Relaxed crystal structures

Mg6Ge2Si (Immm), relaxed in r2SCAN+rVV10:
{"group": "Immm", "cell": {"a": 4.478, "b": 6.336, "c": 13.435}, "sites": [["Mg", "4g", 0, 0.2509, 0], ["Mg", "8l", 0, 0.2496, 0.3338], ["Ge", "4i", 0, 0, 0.1667], ["Si", "2c", 0.5, 0.5, 0]]}

Ag2MgSiSe4 (I-42m), relaxed in r2SCAN+rVV10:
{"group": "I-42m", "cell": {"a": 5.738, "c": 12.053}, "sites": [["Ag", "4d", 0, 0.5, 0.25], ["Mg", "2a", 0, 0, 0], ["Si", "2b", 0, 0, 0.5], ["Se", "8i", 0.2269, 0.2269, 0.3876]]}

Ag2MgSiSe4 (I-4), relaxed in r2SCAN+rVV10:
{"group": "I-4", "cell": {"a": 5.969, "c": 11.112}, "sites": [["Ag", "2a", 0, 0, 0], ["Ag", "2c", 0, 0.5, 0.25], ["Mg", "2d", 0, 0.5, 0.75], ["Si", "2b", 0, 0, 0.5], ["Se", "8g", 0.283, 0.2729, 0.117]]}

Cu2MgSiSeS3 (Pmn21), relaxed in r2SCAN+rVV10:
{"group": "Pmn2_1", "cell": {"a": 7.618, "b": 6.415, "c": 6.266}, "sites": [["Cu", "4b", 0.2356, 0.3305, 0], ["Mg", "2a", 0, 0.1737, 0.4876], ["Si", "2a", 0, 0.8256, -0.0244], ["Se", "2a", 0, 0.8052, 0.3382], ["S", "2a", 0, 0.1453, 0.8784], ["S", "4b", 0.2735, 0.3381, 0.3598]]}
